Relaxed structures: F-43m CdTe(110) on Amm2 BaTiO3(010)

3 cells of CdTe(110) on 4 of BaTiO3(010), with [1-1-2] along [100]; the film is strained by +0.5% and −0.6% in the plane and +0.3% along its normal. The learned potential PET-MAD placed the film on the substrate, for up to three pairs of terminations. DFT then relaxed up to 6 Å on each side of the interface, with the rest of the substrate held and the rest of the film rigid, and the same atoms of each slab alone.

The strained slab of F-43m CdTe(110) alone (30 Cd and 30 Te atoms), relaxed in r2SCAN+rVV10:
60
Lattice="7.9432 0 0 0 11.3665 0 0 0 34.56" pbc="T T F"
Te 4.197 1.584 6.681
Te 6.846 5.373 6.679
Te 1.551 9.161 6.68
Cd 1.804 0.435 7.488
Cd 4.453 4.225 7.489
Cd 7.101 8.014 7.488
Cd 5.337 0.756 9.103
Cd 0.041 4.545 9.103
Cd 2.689 8.334 9.103
Te 0.059 1.705 9.232
Te 2.707 5.493 9.232
Te 5.354 9.283 9.232
Cd 1.417 0.716 11.497
Te 4.074 1.675 11.495
Cd 4.065 4.505 11.497
Te 6.722 5.464 11.495
Cd 6.712 8.294 11.497
Te 1.426 9.253 11.495
Cd 5.389 0.716 13.81
Te 0.103 1.675 13.808
Cd 0.093 4.505 13.81
Te 2.75 5.464 13.808
Cd 2.741 8.294 13.81
Te 5.398 9.253 13.808
Cd 1.417 0.716 16.124
Te 4.074 1.675 16.122
Cd 4.065 4.505 16.124
Te 6.722 5.464 16.122
Cd 6.712 8.294 16.124
Te 1.426 9.253 16.122
Cd 5.389 0.716 18.437
Te 0.103 1.675 18.436
Cd 0.093 4.505 18.437
Te 2.75 5.464 18.436
Cd 2.741 8.294 18.437
Te 5.398 9.253 18.436
Te 4.074 1.675 20.749
Te 6.722 5.464 20.749
Te 1.426 9.253 20.749
Cd 1.417 0.716 20.751
Cd 4.065 4.505 20.751
Cd 6.712 8.294 20.751
Cd 5.389 0.716 23.064
Te 0.103 1.675 23.063
Cd 0.093 4.505 23.064
Te 2.75 5.464 23.063
Cd 2.741 8.294 23.064
Te 5.398 9.253 23.063
Te 4.03 1.705 25.329
Te 6.678 5.494 25.329
Te 1.383 9.283 25.329
Cd 1.364 0.758 25.456
Cd 4.012 4.547 25.456
Cd 6.66 8.335 25.456
Cd 5.775 0.437 27.072
Cd 0.48 4.226 27.072
Cd 3.127 8.015 27.072
Te 0.225 1.585 27.881
Te 2.873 5.373 27.881
Te 5.521 9.162 27.881
